Relaxed structures from a DFT study of these cases:
- isopropanol adsorbed on bare W(110)
- the reaction iPrOH → OiPr* + H* (by O-H scission; iPrOH = isopropanol) on bare W(110)
- the reaction iPrOH → C3H7O* + H* (by C-H scission; iPrOH = isopropanol) on bare W(110)

They can include metastable forms and reference structures, such as a clean host or a free molecule. Learned potentials proposed many of the starting structures, and made any amorphous part.

A slab (C3H8OW64), relaxed in r2SCAN+rVV10 with the first 32 atoms held:
76
Lattice="10.9511 0 0 -3.6504 10.3248 0 0 0 25" pbc="T T F"
W 0.913 1.291 6
W 3.65 1.291 6
W 6.388 1.291 6
W 9.126 1.291 6
W 0 3.872 6
W 2.738 3.872 6
W 5.476 3.872 6
W 8.213 3.872 6
W -0.913 6.453 6
W 1.825 6.453 6
W 4.563 6.453 6
W 7.301 6.453 6
W -1.825 9.034 6
W 0.913 9.034 6
W 3.65 9.034 6
W 6.388 9.034 6
W 0 0 8.235
W 2.738 0 8.235
W 5.476 0 8.235
W 8.213 0 8.235
W -0.913 2.581 8.235
W 1.825 2.581 8.235
W 4.563 2.581 8.235
W 7.301 2.581 8.235
W -1.825 5.162 8.235
W 0.913 5.162 8.235
W 3.65 5.162 8.235
W 6.388 5.162 8.235
W -2.738 7.744 8.235
W 0 7.744 8.235
W 2.738 7.744 8.235
W 5.476 7.744 8.235
W 0.913 1.291 10.479
W 3.651 1.288 10.475
W 6.389 1.291 10.474
W 9.126 1.291 10.481
W -0.002 3.871 10.476
W 2.738 3.872 10.476
W 5.462 3.881 10.483
W 8.213 3.871 10.474
W 1.838 6.444 10.483
W -0.912 6.454 10.474
W 4.562 6.452 10.479
W 7.302 6.453 10.477
W -1.825 9.034 10.48
W 0.913 9.033 10.474
W 3.651 9.035 10.478
W 6.389 9.035 10.478
W 5.477 0 12.642
W 8.215 0.007 12.647
W 1.814 2.566 12.631
W 4.558 2.564 12.619
W 7.296 2.586 12.643
W 10.033 2.579 12.646
W -1.825 5.163 12.642
W 0.899 5.151 12.619
W 6.404 5.176 12.623
W -2.732 7.746 12.646
W 0.006 7.74 12.643
W 2.745 7.763 12.624
W 5.49 7.762 12.634
W -0.912 10.319 12.645
W 0 -0.001 12.651
W 3.647 5.157 12.76
O 3.672 5.227 14.93
H 4.254 5.912 15.286
H 2.539 3.641 15.43
H 4.894 3.096 15.925
C 3.149 4.354 15.992
H 1.489 5.674 16.346
C 4.307 3.653 16.659
C 2.285 5.185 16.909
H 4.963 4.37 17.16
H 3.934 2.953 17.408
H 2.878 5.949 17.419
H 1.833 4.546 17.669

A slab (C3H8OW64), relaxed in r2SCAN+rVV10 with the first 32 atoms held:
76
Lattice="10.9511 0 0 -3.6504 10.3248 0 0 0 25" pbc="T T F"
W 0.913 1.291 6
W 3.65 1.291 6
W 6.388 1.291 6
W 9.126 1.291 6
W 0 3.872 6
W 2.738 3.872 6
W 5.476 3.872 6
W 8.213 3.872 6
W -0.913 6.453 6
W 1.825 6.453 6
W 4.563 6.453 6
W 7.301 6.453 6
W -1.825 9.034 6
W 0.913 9.034 6
W 3.65 9.034 6
W 6.388 9.034 6
W 0 0 8.235
W 2.738 0 8.235
W 5.476 0 8.235
W 8.213 0 8.235
W -0.913 2.581 8.235
W 1.825 2.581 8.235
W 4.563 2.581 8.235
W 7.301 2.581 8.235
W -1.825 5.162 8.235
W 0.913 5.162 8.235
W 3.65 5.162 8.235
W 6.388 5.162 8.235
W -2.738 7.744 8.235
W 0 7.744 8.235
W 2.738 7.744 8.235
W 5.476 7.744 8.235
W 0.912 1.291 10.478
W 3.651 1.289 10.475
W 6.389 1.292 10.474
W 9.126 1.292 10.48
W -0.002 3.872 10.476
W 2.737 3.871 10.475
W 5.463 3.879 10.483
W 8.213 3.871 10.474
W 1.836 6.443 10.483
W -0.911 6.454 10.476
W 4.562 6.452 10.479
W 7.303 6.453 10.477
W -1.824 9.034 10.481
W 0.912 9.034 10.474
W 3.651 9.037 10.474
W 6.388 9.034 10.479
W 5.475 0 12.64
W 8.212 0.003 12.646
W 1.815 2.571 12.627
W 4.557 2.568 12.626
W 7.301 2.582 12.64
W 10.034 2.579 12.643
W -1.823 5.162 12.643
W 0.904 5.158 12.629
W 6.407 5.171 12.624
W -2.735 7.744 12.646
W 0.005 7.743 12.644
W 2.745 7.767 12.62
W 5.482 7.758 12.636
W -0.913 10.319 12.641
W 7.299 10.322 12.649
W 3.654 5.161 12.752
O 3.696 5.285 15.001
H 3.725 6.254 15.068
H 4.264 2.723 15.289
H 5.683 4.767 15.316
C 4.74 4.744 15.885
C 4.363 3.323 16.202
H 3.408 3.284 16.731
H 5.137 2.86 16.815
H 5.11 6.66 16.805
C 4.843 5.641 17.096
H 3.9 5.661 17.645
H 5.625 5.272 17.761

A slab (C3H8OW64), relaxed in r2SCAN+rVV10 with the first 32 atoms held:
76
Lattice="10.9511 0 0 -3.6504 10.3248 0 0 0 25" pbc="T T F"
W 0.913 1.291 6
W 3.65 1.291 6
W 6.388 1.291 6
W 9.126 1.291 6
W 0 3.872 6
W 2.738 3.872 6
W 5.476 3.872 6
W 8.213 3.872 6
W -0.913 6.453 6
W 1.825 6.453 6
W 4.563 6.453 6
W 7.301 6.453 6
W -1.825 9.034 6
W 0.913 9.034 6
W 3.65 9.034 6
W 6.388 9.034 6
W 0 0 8.235
W 2.738 0 8.235
W 5.476 0 8.235
W 8.213 0 8.235
W -0.913 2.581 8.235
W 1.825 2.581 8.235
W 4.563 2.581 8.235
W 7.301 2.581 8.235
W -1.825 5.162 8.235
W 0.913 5.162 8.235
W 3.65 5.162 8.235
W 6.388 5.162 8.235
W -2.738 7.744 8.235
W 0 7.744 8.235
W 2.738 7.744 8.235
W 5.476 7.744 8.235
W 0.912 1.29 10.478
W 3.651 1.29 10.477
W 6.388 1.292 10.475
W 9.125 1.29 10.48
W -0.002 3.87 10.477
W 2.74 3.872 10.479
W 5.463 3.88 10.483
W 8.212 3.87 10.475
W 1.838 6.444 10.482
W -0.912 6.454 10.474
W 4.564 6.453 10.475
W 7.302 6.453 10.476
W -1.824 9.033 10.48
W 0.912 9.034 10.475
W 3.65 9.037 10.475
W 6.388 9.034 10.478
W 5.474 0 12.642
W 8.214 0.005 12.643
W 1.812 2.565 12.635
W 4.553 2.565 12.629
W 7.296 2.584 12.641
W 10.035 2.579 12.647
W 0.891 5.149 12.619
W -1.825 5.163 12.642
W 6.398 5.174 12.624
W -2.73 7.746 12.644
W 0.004 7.739 12.645
W 2.742 7.76 12.621
W 5.487 7.759 12.628
W -0.912 10.319 12.646
W 0.001 0.002 12.65
W 3.658 5.163 12.753
O 3.525 5.152 14.957
H 2.86 4.476 15.152
H 2.996 7.132 15.206
H 5.426 6.815 15.626
C 3.35 6.312 15.852
H 1.337 5.75 16.374
C 4.699 6.652 16.427
C 2.286 5.976 16.867
H 4.629 7.569 17.014
H 5.063 5.845 17.066
H 2.59 5.123 17.48
H 2.126 6.829 17.527

A slab (C3H8OW64), relaxed in r2SCAN+rVV10 with the first 32 atoms held:
76
Lattice="10.9511 0 0 -3.6504 10.3248 0 0 0 25" pbc="T T F"
W 0.913 1.291 6
W 3.65 1.291 6
W 6.388 1.291 6
W 9.126 1.291 6
W 0 3.872 6
W 2.738 3.872 6
W 5.476 3.872 6
W 8.213 3.872 6
W -0.913 6.453 6
W 1.825 6.453 6
W 4.563 6.453 6
W 7.301 6.453 6
W -1.825 9.034 6
W 0.913 9.034 6
W 3.65 9.034 6
W 6.388 9.034 6
W 0 0 8.235
W 2.738 0 8.235
W 5.476 0 8.235
W 8.213 0 8.235
W -0.913 2.581 8.235
W 1.825 2.581 8.235
W 4.563 2.581 8.235
W 7.301 2.581 8.235
W -1.825 5.162 8.235
W 0.913 5.162 8.235
W 3.65 5.162 8.235
W 6.388 5.162 8.235
W -2.738 7.744 8.235
W 0 7.744 8.235
W 2.738 7.744 8.235
W 5.476 7.744 8.235
W 0.912 1.29 10.478
W 3.65 1.29 10.478
W 6.388 1.291 10.475
W 9.125 1.29 10.481
W -0.001 3.871 10.477
W 2.738 3.873 10.479
W 5.462 3.88 10.483
W 8.213 3.871 10.474
W 1.838 6.444 10.483
W -0.912 6.454 10.475
W 4.563 6.453 10.476
W 7.303 6.453 10.475
W -1.825 9.034 10.481
W 0.911 9.033 10.475
W 3.65 9.036 10.475
W 6.388 9.034 10.479
W 5.474 -0.001 12.642
W 8.213 0.006 12.645
W 1.811 2.563 12.634
W 4.557 2.561 12.624
W 7.295 2.586 12.643
W 10.033 2.579 12.647
W 0.898 5.148 12.623
W -1.825 5.163 12.642
W 6.403 5.174 12.618
W -2.732 7.747 12.645
W 0.005 7.739 12.645
W 2.744 7.759 12.62
W 5.487 7.759 12.631
W -0.915 10.319 12.646
W 0 0.001 12.651
W 3.653 5.168 12.76
O 3.647 5.082 14.931
H 3.008 4.449 15.285
H 4.928 6.548 15.44
H 2.632 7.393 15.773
C 4.205 5.938 15.988
H 5.67 4.447 16.496
C 3.106 6.8 16.559
C 4.909 5.053 16.989
H 2.339 6.189 17.043
H 3.519 7.483 17.302
H 4.2 4.391 17.493
H 5.392 5.669 17.75

A slab (C3H8OW64), relaxed in r2SCAN+rVV10 with the first 32 atoms held:
76
Lattice="10.9511 0 0 -3.6504 10.3248 0 0 0 25" pbc="T T F"
W 0.913 1.291 6
W 3.65 1.291 6
W 6.388 1.291 6
W 9.126 1.291 6
W 0 3.872 6
W 2.738 3.872 6
W 5.476 3.872 6
W 8.213 3.872 6
W -0.913 6.453 6
W 1.825 6.453 6
W 4.563 6.453 6
W 7.301 6.453 6
W -1.825 9.034 6
W 0.913 9.034 6
W 3.65 9.034 6
W 6.388 9.034 6
W 0 0 8.235
W 2.738 0 8.235
W 5.476 0 8.235
W 8.213 0 8.235
W -0.913 2.581 8.235
W 1.825 2.581 8.235
W 4.563 2.581 8.235
W 7.301 2.581 8.235
W -1.825 5.162 8.235
W 0.913 5.162 8.235
W 3.65 5.162 8.235
W 6.388 5.162 8.235
W -2.738 7.744 8.235
W 0 7.744 8.235
W 2.738 7.744 8.235
W 5.476 7.744 8.235
W 0.911 1.29 10.475
W 3.65 1.291 10.475
W 6.375 1.3 10.483
W 9.125 1.289 10.475
W 0 3.873 10.474
W 2.751 3.863 10.483
W 5.475 3.871 10.479
W 8.214 3.872 10.477
W -0.912 6.453 10.48
W 1.825 6.452 10.475
W 4.563 6.454 10.477
W 7.301 6.454 10.478
W -1.825 9.035 10.479
W 0.913 9.032 10.476
W 3.652 9.035 10.475
W 6.388 9.035 10.481
W 8.209 0.004 12.645
W 1.811 2.569 12.619
W 7.316 2.596 12.622
W 10.038 2.581 12.641
W -1.819 5.165 12.647
W 0.918 5.158 12.643
W 3.657 5.182 12.624
W 6.402 5.181 12.634
W 0 7.738 12.645
W 2.74 7.744 12.641
W 5.478 7.75 12.646
W -0.924 10.31 12.631
W 1.82 10.31 12.62
W 7.295 10.322 12.645
W -2.738 7.742 12.651
W 4.56 2.577 12.76
O 4.574 2.666 14.932
H 5.231 3.286 15.279
H 3.264 1.234 15.461
H 5.534 0.294 15.689
C 4.03 1.806 15.993
C 5.118 0.895 16.503
H 2.644 3.339 16.592
H 5.93 1.468 16.959
C 3.4 2.693 17.04
H 4.712 0.216 17.255
H 4.153 3.316 17.53
H 2.924 2.078 17.806

A slab (C3H8OW64), relaxed in r2SCAN+rVV10 with the first 32 atoms held:
76
Lattice="10.9511 0 0 -3.6504 10.3248 0 0 0 25" pbc="T T F"
W 0.913 1.291 6
W 3.65 1.291 6
W 6.388 1.291 6
W 9.126 1.291 6
W 0 3.872 6
W 2.738 3.872 6
W 5.476 3.872 6
W 8.213 3.872 6
W -0.913 6.453 6
W 1.825 6.453 6
W 4.563 6.453 6
W 7.301 6.453 6
W -1.825 9.034 6
W 0.913 9.034 6
W 3.65 9.034 6
W 6.388 9.034 6
W 0 0 8.235
W 2.738 0 8.235
W 5.476 0 8.235
W 8.213 0 8.235
W -0.913 2.581 8.235
W 1.825 2.581 8.235
W 4.563 2.581 8.235
W 7.301 2.581 8.235
W -1.825 5.162 8.235
W 0.913 5.162 8.235
W 3.65 5.162 8.235
W 6.388 5.162 8.235
W -2.738 7.744 8.235
W 0 7.744 8.235
W 2.738 7.744 8.235
W 5.476 7.744 8.235
W 0.913 1.29 10.476
W 3.652 1.291 10.475
W 6.389 1.291 10.475
W 9.139 1.281 10.483
W 0 3.874 10.476
W 2.738 3.871 10.479
W 5.476 3.871 10.481
W 8.212 3.871 10.475
W -0.912 6.454 10.474
W 1.825 6.453 10.48
W 4.563 6.452 10.478
W 7.301 6.452 10.477
W -1.839 9.043 10.483
W 0.912 9.033 10.474
W 3.65 9.034 10.477
W 6.389 9.035 10.479
W 2.752 0.011 12.619
W 5.476 -0.001 12.642
W -0.907 2.597 12.62
W 1.837 2.597 12.631
W 4.569 2.583 12.646
W 7.306 2.577 12.643
W -1.826 5.162 12.641
W 0.913 5.169 12.645
W 6.387 5.156 12.647
W -0.006 7.748 12.643
W 2.732 7.741 12.646
W 5.462 7.725 12.634
W 8.206 7.724 12.623
W 4.547 10.31 12.623
W 3.651 5.163 12.651
W 0.004 0.005 12.761
O 7.287 10.253 14.93
H 6.69 9.584 15.29
H 1.287 1.377 15.438
H 9.955 2.217 15.855
C 0.578 0.755 15.992
H -1.598 9.573 16.42
C -0.503 1.605 16.613
C -2.343 10.169 16.949
H 9.695 0.984 17.106
H -0.065 2.269 17.361
H -3.04 9.495 17.456
H 1.814 0.438 17.712

A slab (C3H8OW64), relaxed in r2SCAN+rVV10 with the first 32 atoms held:
76
Lattice="10.9511 0 0 -3.6504 10.3248 0 0 0 25" pbc="T T F"
W 0.913 1.291 6
W 3.65 1.291 6
W 6.388 1.291 6
W 9.126 1.291 6
W 0 3.872 6
W 2.738 3.872 6
W 5.476 3.872 6
W 8.213 3.872 6
W -0.913 6.453 6
W 1.825 6.453 6
W 4.563 6.453 6
W 7.301 6.453 6
W -1.825 9.034 6
W 0.913 9.034 6
W 3.65 9.034 6
W 6.388 9.034 6
W 0 0 8.235
W 2.738 0 8.235
W 5.476 0 8.235
W 8.213 0 8.235
W -0.913 2.581 8.235
W 1.825 2.581 8.235
W 4.563 2.581 8.235
W 7.301 2.581 8.235
W -1.825 5.162 8.235
W 0.913 5.162 8.235
W 3.65 5.162 8.235
W 6.388 5.162 8.235
W -2.738 7.744 8.235
W 0 7.744 8.235
W 2.738 7.744 8.235
W 5.476 7.744 8.235
W 0.918 1.288 10.479
W 3.654 1.279 10.467
W 6.384 1.29 10.483
W 9.124 1.292 10.475
W 0.003 3.873 10.476
W 2.744 3.868 10.487
W 5.475 3.871 10.494
W 8.212 3.876 10.48
W 4.565 6.449 10.487
W -0.912 6.454 10.478
W 1.821 6.457 10.47
W 7.31 6.456 10.466
W -1.824 9.034 10.478
W 0.913 9.033 10.478
W 3.65 9.031 10.475
W 6.389 9.033 10.479
W 2.752 0.005 12.639
W 5.48 0.022 12.643
W 7.376 2.545 12.645
W 1.839 2.56 12.638
W 9.081 5.168 12.639
W -0.006 7.734 12.64
W 2.739 7.731 12.639
W 8.204 7.733 12.643
W 5.472 7.754 12.634
W -3.631 10.311 12.64
W 4.571 10.323 12.643
W -0.914 2.585 12.661
W 4.575 2.561 12.683
W 0.917 5.166 12.656
W 3.605 5.197 12.656
W 6.403 5.16 12.683
H 0.555 3.484 13.73
O 4.912 4.275 14.054
C 4.944 4.364 15.536
H 7.033 3.82 15.586
H 2.803 4.592 15.688
H 5.134 5.425 15.727
H 5.908 2.458 15.798
H 3.375 2.918 15.817
C 6.084 3.511 16.034
C 3.598 3.956 16.081
H 6.171 3.613 17.118
H 3.61 4.043 17.169

A slab (C3H8OW64), relaxed in r2SCAN+rVV10 with the first 32 atoms held:
76
Lattice="10.9511 0 0 -3.6504 10.3248 0 0 0 25" pbc="T T F"
W 0.913 1.291 6
W 3.65 1.291 6
W 6.388 1.291 6
W 9.126 1.291 6
W 0 3.872 6
W 2.738 3.872 6
W 5.476 3.872 6
W 8.213 3.872 6
W -0.913 6.453 6
W 1.825 6.453 6
W 4.563 6.453 6
W 7.301 6.453 6
W -1.825 9.034 6
W 0.913 9.034 6
W 3.65 9.034 6
W 6.388 9.034 6
W 0 0 8.235
W 2.738 0 8.235
W 5.476 0 8.235
W 8.213 0 8.235
W -0.913 2.581 8.235
W 1.825 2.581 8.235
W 4.563 2.581 8.235
W 7.301 2.581 8.235
W -1.825 5.162 8.235
W 0.913 5.162 8.235
W 3.65 5.162 8.235
W 6.388 5.162 8.235
W -2.738 7.744 8.235
W 0 7.744 8.235
W 2.738 7.744 8.235
W 5.476 7.744 8.235
W 0.911 1.288 10.475
W 3.643 1.284 10.471
W 6.379 1.296 10.484
W 9.115 1.291 10.478
W 0.003 3.868 10.463
W 2.747 3.865 10.474
W 5.48 3.865 10.49
W 8.207 3.875 10.486
W -0.908 6.452 10.478
W 1.826 6.455 10.473
W 4.575 6.454 10.483
W 7.301 6.466 10.476
W -1.822 9.034 10.48
W 0.913 9.03 10.478
W 3.653 9.035 10.473
W 6.385 9.037 10.479
W 8.206 0.009 12.643
W 10.939 0.003 12.636
W -0.893 2.59 12.636
W 1.817 2.579 12.626
W -1.762 5.167 12.611
W 0.932 5.158 12.642
W 3.642 5.179 12.617
W 2.741 7.745 12.643
W -0.92 10.302 12.633
W 1.823 10.304 12.619
W 4.533 2.584 12.706
W 7.345 2.615 12.688
W 6.389 5.125 12.734
W -2.729 7.734 12.657
W 0 7.738 12.65
W 5.466 7.738 12.659
H 6.746 6.862 13.775
H 7.49 2.999 14.74
C 6.821 3.918 14.659
O 4.717 2.67 14.899
H 4.932 1.775 15.198
H 7.462 4.64 15.18
C 5.614 3.634 15.547
H 5.006 4.538 15.638
H 6.554 2.169 16.821
C 5.968 3.089 16.915
H 5.071 2.885 17.502
H 6.575 3.815 17.456
